Relaxed structures from a DFT study of a vacancy of Co in CoSi (P213)

They can include metastable forms and reference structures, such as a clean host or a free molecule. Learned potentials proposed many of the starting structures, and made any amorphous part.

A periodic cell (Co63Si64), relaxed in PBEsol:
127
Lattice="0 8.7707 8.7707 8.7707 0 8.7707 8.7707 8.7707 0" pbc="T T T"
Co 5.023 5.023 0.635
Co 3.744 2.831 1.547
Co 8.148 7.237 1.539
Co 1.547 3.744 2.831
Co 5.936 3.744 2.831
Co 5.939 8.129 2.822
Co 10.32 8.163 2.785
Si 5.072 5.89 2.876
Si 9.456 10.27 2.889
Co 2.831 1.547 3.744
Si 3.696 3.696 3.696
Co 2.831 5.936 3.744
Co 7.219 5.945 3.737
Si 8.088 8.091 3.685
Co 7.217 10.32 3.742
Co 5.023 0.635 5.023
Co 0.635 5.023 5.023
Co 5.024 5.024 5.024
Co 9.409 5.021 5.022
Co 5.022 9.409 5.021
Co 9.415 9.401 5.026
Si 5.89 2.876 5.072
Si 5.888 7.264 5.068
Si 10.274 7.259 5.074
Si 10.274 11.648 5.071
Co 3.744 2.831 5.936
Co 8.129 2.822 5.939
Si 2.876 5.072 5.89
Si 7.264 5.068 5.887
Co 3.737 7.219 5.945
Co 8.13 7.212 5.933
Co 12.516 7.214 5.94
Si 7.265 9.453 5.886
Si 11.652 9.454 5.892
Co 8.13 11.599 5.937
Co 5.945 3.736 7.219
Co 10.32 3.742 7.217
Co 1.539 8.148 7.237
Co 5.933 8.13 7.212
Co 10.321 8.127 7.216
Co 14.723 8.139 7.222
Co 5.94 12.516 7.214
Co 10.323 12.514 7.215
Si 5.068 5.887 7.264
Si 9.453 5.886 7.265
Si 5.075 10.274 7.259
Si 9.456 10.274 7.266
Si 13.841 10.275 7.263
Si 9.451 14.655 7.265
Co 7.238 1.539 8.148
Si 8.091 3.684 8.088
Co 2.822 5.939 8.129
Co 7.212 5.933 8.13
Co 11.599 5.937 8.13
Si 3.685 8.087 8.091
Si 8.08 8.08 8.08
Si 12.468 8.082 8.08
Co 7.216 10.321 8.127
Co 11.602 10.323 8.13
Si 8.08 12.468 8.082
Si 12.467 12.467 8.082
Co 7.222 14.723 8.139
Co 2.785 10.319 8.163
Co 5.021 5.022 9.409
Co 9.401 5.026 9.415
Co 5.026 9.415 9.401
Co 9.409 9.409 9.409
Co 13.793 9.409 9.403
Co 9.403 13.793 9.409
Si 10.238 16.081 9.423
Si 10.27 2.89 9.456
Si 5.886 7.265 9.453
Si 10.274 7.266 9.456
Si 14.655 7.265 9.451
Si 10.275 11.65 9.458
Si 14.665 11.645 9.459
Si 5.892 11.652 9.454
Si 16.081 9.422 10.237
Co 8.164 2.784 10.319
Si 7.26 5.074 10.274
Si 11.648 5.071 10.274
Co 3.742 7.217 10.32
Co 8.128 7.216 10.321
Co 12.514 7.215 10.322
Si 2.89 9.456 10.27
Si 7.266 9.456 10.274
Si 11.65 9.458 10.275
Co 8.13 11.602 10.323
Co 12.516 11.605 10.323
Si 7.263 13.841 10.275
Si 11.638 13.851 10.27
Co 5.937 8.13 11.599
Co 10.323 8.13 11.601
Si 5.071 10.274 11.648
Si 9.459 10.275 11.649
Si 13.851 10.271 11.638
Co 10.323 12.516 11.605
Co 14.719 12.512 11.594
Si 9.459 14.665 11.645
Si 13.84 14.66 11.648
Si 9.454 5.892 11.652
Co 7.214 5.94 12.516
Si 8.082 8.08 12.468
Si 12.468 8.082 12.467
Co 7.215 10.322 12.514
Co 11.605 10.323 12.516
Si 8.082 12.467 12.467
Si 12.467 12.467 12.467
Si 16.851 12.469 12.467
Co 11.594 14.719 12.513
Si 12.467 16.85 12.469
Si 10.275 7.263 13.841
Co 9.409 9.403 13.793
Si 14.66 11.648 13.84
Co 13.792 13.791 13.792
Si 14.665 16.034 13.849
Si 10.271 11.638 13.851
Co 8.139 7.222 14.723
Si 7.266 9.451 14.655
Si 11.645 9.459 14.665
Co 12.513 11.594 14.719
Si 11.648 13.84 14.66
Si 16.035 13.849 14.664
Si 13.849 14.664 16.035
Si 9.423 10.237 16.081
Si 12.469 12.467 16.85
Si 16.909 16.909 16.909
